Relaxed point defects in YNbO4 (C2/c)

Each is one defect in a periodic cell, named by the atoms that it adds and removes. Nearby atoms may have rearranged, and its site needn't be the most stable one. Unless it was free, the lattice is the bulk crystal's, which may come from another functional.

Tc in place of one Nb atom (Nb9O40TcY10, charge -1, atomic moments summing to 2.8 μB), loosely relaxed in HSE06:
60
Lattice="7.2411 5.4922 3.7761 7.2411 -5.4922 3.7761 3.2286 5.4922 -7.6013" pbc="T T T"
O 4.025 5.148 -6.479
O 5.69 3.194 -5.086
O 6.162 5.85 -4.94
Y 7.809 4.105 -4.799
Nb 4.236 4.313 -4.75
O 2.809 3.212 -4.347
O 7.532 2.317 -3.227
O 11.036 7.758 -3.221
O 11.419 5.157 -3.037
Nb 6.09 1.193 -2.869
Y 9.626 1.429 -2.879
Tc 9.626 6.493 -2.879
O 7.833 5.156 -2.722
O 4.645 2.314 -2.506
O 11.72 2.318 -2.531
O 8.217 7.758 -2.537
O 9.372 3.182 -1.3
O 6.316 0.344 -1.16
Y 7.972 -1.48 -1.038
Y 4.392 4.089 -0.966
Y 11.443 4.104 -0.96
Nb 15.017 4.312 -1.008
O 9.795 5.851 -0.998
Nb 7.971 4.364 -0.941
O 2.467 0.345 -0.772
O 9.605 0.362 -0.831
O 6.062 5.84 -0.813
O 13.09 5.85 -0.818
O 6.519 3.213 -0.665
O 13.563 3.194 -0.673
O 4.137 2.314 0.574
O 11.236 2.322 0.598
O 4.602 -0.35 0.733
O 15.227 5.147 0.721
O 11.706 -0.335 0.753
O 8.093 5.126 0.825
Nb 2.692 1.193 0.937
Nb 9.798 1.175 0.91
Y 6.258 1.415 0.898
Y 13.409 1.439 0.897
Y 9.766 6.907 0.946
O 7.93 -0.366 1.018
O 11.422 5.142 1.111
O 8.361 2.306 1.238
O 5.975 3.212 2.414
O 9.506 -2.279 2.509
O 13.089 3.171 2.462
O 9.962 0.349 2.658
Nb 8.053 -1.128 2.784
O 6.23 0.36 2.843
Nb 11.633 4.282 2.81
Y 8.052 4.012 2.881
O 6.652 -2.31 3.144
O 10.177 3.171 3.158
O 14.904 2.306 4.383
Nb 13.467 1.175 4.71
Y 9.856 1.439 4.723
O 11.559 -0.335 4.866
O 12.029 2.322 5.023
O 13.661 0.362 6.451

Tc in place of one Nb atom (Nb9O40TcY10, charge -2, atomic moments summing to 1.9 μB), loosely relaxed in HSE06:
60
Lattice="7.2411 5.4922 3.7761 7.2411 -5.4922 3.7761 3.2286 5.4922 -7.6013" pbc="T T T"
O 4.043 5.153 -6.493
O 5.697 3.207 -5.073
O 6.166 5.859 -4.948
Y 7.822 4.104 -4.798
Nb 4.23 4.318 -4.756
O 2.819 3.191 -4.352
O 11.092 7.786 -3.277
O 7.532 2.313 -3.231
O 11.508 5.142 -3.026
Nb 6.091 1.196 -2.864
Y 9.626 1.423 -2.879
Tc 9.627 6.459 -2.879
O 7.746 5.141 -2.731
O 4.64 2.31 -2.494
O 11.72 2.313 -2.526
O 8.161 7.787 -2.482
O 9.366 3.17 -1.321
O 6.316 0.352 -1.153
Y 7.976 -1.5 -1.044
Y 4.39 4.092 -0.966
Y 11.43 4.104 -0.96
Nb 15.023 4.317 -1.001
Nb 7.993 4.391 -0.964
O 9.639 0.347 -0.857
O 9.744 5.791 -0.948
O 2.467 0.353 -0.78
O 6.029 5.862 -0.816
O 13.086 5.859 -0.809
O 6.534 3.232 -0.657
O 13.556 3.207 -0.685
O 4.141 2.31 0.562
O 11.229 2.317 0.583
O 4.597 -0.344 0.737
O 11.694 -0.35 0.747
O 15.211 5.153 0.735
O 8.02 5.147 0.835
Nb 2.691 1.195 0.932
Nb 9.8 1.151 0.904
Y 6.28 1.419 0.886
Y 13.431 1.456 0.894
O 8.004 -0.343 1.007
Y 9.743 6.911 0.957
O 11.426 5.148 1.106
O 8.379 2.311 1.229
O 5.965 3.191 2.417
O 9.489 -2.258 2.497
O 13.076 3.182 2.466
O 9.995 0.372 2.661
Nb 8.029 -1.098 2.808
O 6.281 0.3 2.79
Nb 11.633 4.298 2.81
Y 8.05 3.992 2.888
O 6.659 -2.321 3.165
O 10.19 3.182 3.154
O 14.885 2.309 4.39
Nb 13.464 1.15 4.716
Y 9.834 1.456 4.728
O 11.57 -0.35 4.874
O 12.036 2.317 5.039
O 13.629 0.346 6.477

Tc in place of one Nb atom (Nb9O40TcY10, charge -3, atomic moments summing to 1 μB), relaxed in HSE06:
60
Lattice="7.2411 5.4922 3.7761 7.2411 -5.4922 3.7761 3.2286 5.4922 -7.6013" pbc="T T T"
O 4.043 5.14 -6.508
O 5.679 3.198 -5.071
O 6.137 5.85 -4.96
Y 7.78 4.093 -4.815
Nb 4.227 4.345 -4.752
O 2.83 3.187 -4.37
O 11.153 7.738 -3.347
O 7.525 2.31 -3.229
Tc 9.803 6.292 -2.957
Y 9.622 1.429 -2.883
O 11.665 5.131 -2.895
Nb 6.069 1.222 -2.85
O 7.765 5.091 -2.742
O 8.227 7.744 -2.579
O 4.604 2.319 -2.484
O 11.693 2.293 -2.485
O 9.347 3.151 -1.306
O 6.32 0.347 -1.165
Y 8.01 -1.532 -1.071
Y 4.264 4.089 -0.957
Nb 15.04 4.299 -0.98
Nb 7.978 4.385 -0.963
O 9.74 5.785 -0.958
O 9.672 0.336 -0.863
Y 11.41 4.108 -0.935
O 2.428 0.378 -0.791
O 6.04 5.866 -0.823
O 13.118 5.866 -0.769
O 6.501 3.233 -0.681
O 13.555 3.212 -0.69
O 4.133 2.311 0.577
O 11.231 2.313 0.588
O 4.571 -0.342 0.7
O 15.25 5.14 0.743
O 11.694 -0.356 0.755
Y 6.285 1.445 0.84
O 8.014 5.16 0.834
Nb 2.667 1.209 0.916
Nb 9.781 1.161 0.912
Y 13.493 1.453 0.885
O 8.007 -0.257 1.007
Y 9.704 6.967 0.975
O 11.416 5.168 1.116
O 8.378 2.361 1.204
O 5.988 3.205 2.385
O 13.113 3.184 2.431
O 9.431 -2.189 2.529
O 6.11 0.317 2.714
O 10.027 0.448 2.67
Nb 11.655 4.287 2.788
Nb 7.847 -0.924 2.902
Y 8.063 3.989 2.883
O 10.203 3.202 3.145
O 6.608 -2.309 3.187
O 14.87 2.315 4.351
Nb 13.466 1.14 4.706
Y 9.878 1.452 4.745
O 11.594 -0.34 4.894
O 12.044 2.329 5.018
O 13.642 0.359 6.476

Tc in place of one Nb atom (Nb9O40TcY10, charge -4), relaxed in HSE06:
60
Lattice="7.2411 5.4922 3.7761 7.2411 -5.4922 3.7761 3.2286 5.4922 -7.6013" pbc="T T T"
O 3.98 5.109 -6.515
O 5.684 3.206 -5.069
O 6.123 5.86 -5.018
Y 7.816 4.109 -4.877
Nb 4.209 4.327 -4.771
O 2.809 3.205 -4.339
O 7.57 2.291 -3.294
O 11.063 7.661 -3.258
Y 9.627 1.428 -2.879
O 7.651 5.082 -2.913
O 11.561 5.079 -2.9
Tc 9.579 6.118 -2.855
Nb 6.099 1.268 -2.825
O 4.597 2.325 -2.503
O 11.695 2.295 -2.482
O 8.144 7.666 -2.455
O 9.4 3.139 -1.275
O 6.382 0.371 -1.176
Y 7.994 -1.54 -1.066
Nb 8.217 4.581 -1.091
Y 4.426 4.1 -0.979
Nb 15.03 4.346 -0.996
O 9.679 0.358 -0.865
Y 11.448 4.109 -0.899
O 2.376 0.377 -0.768
O 6.558 3.28 -0.765
O 9.876 5.839 -0.802
O 13.566 3.211 -0.693
O 13.129 5.864 -0.743
O 4.162 2.33 0.538
O 11.231 2.333 0.636
O 4.576 -0.318 0.661
O 11.685 -0.338 0.729
Y 6.327 1.518 0.781
O 15.27 5.114 0.753
O 7.967 5.227 0.835
Nb 9.777 1.147 0.923
Nb 2.686 1.246 0.892
Y 13.443 1.44 0.853
O 8.051 -0.28 0.981
Y 9.68 7 1.05
O 11.427 5.159 1.178
O 8.387 2.347 1.257
O 5.948 3.203 2.401
O 13.105 3.189 2.439
O 9.441 -2.188 2.555
O 6.196 0.335 2.652
O 10.009 0.433 2.678
Nb 11.624 4.235 2.807
Nb 7.868 -0.961 2.882
O 13.237 0.431 2.923
Y 8.007 3.95 2.902
O 6.638 -2.346 3.131
O 10.134 3.193 3.186
O 14.859 2.355 4.371
Nb 13.48 1.137 4.68
Y 9.797 1.444 4.755
O 11.568 -0.337 4.872
O 12.031 2.329 4.979
O 13.579 0.352 6.475
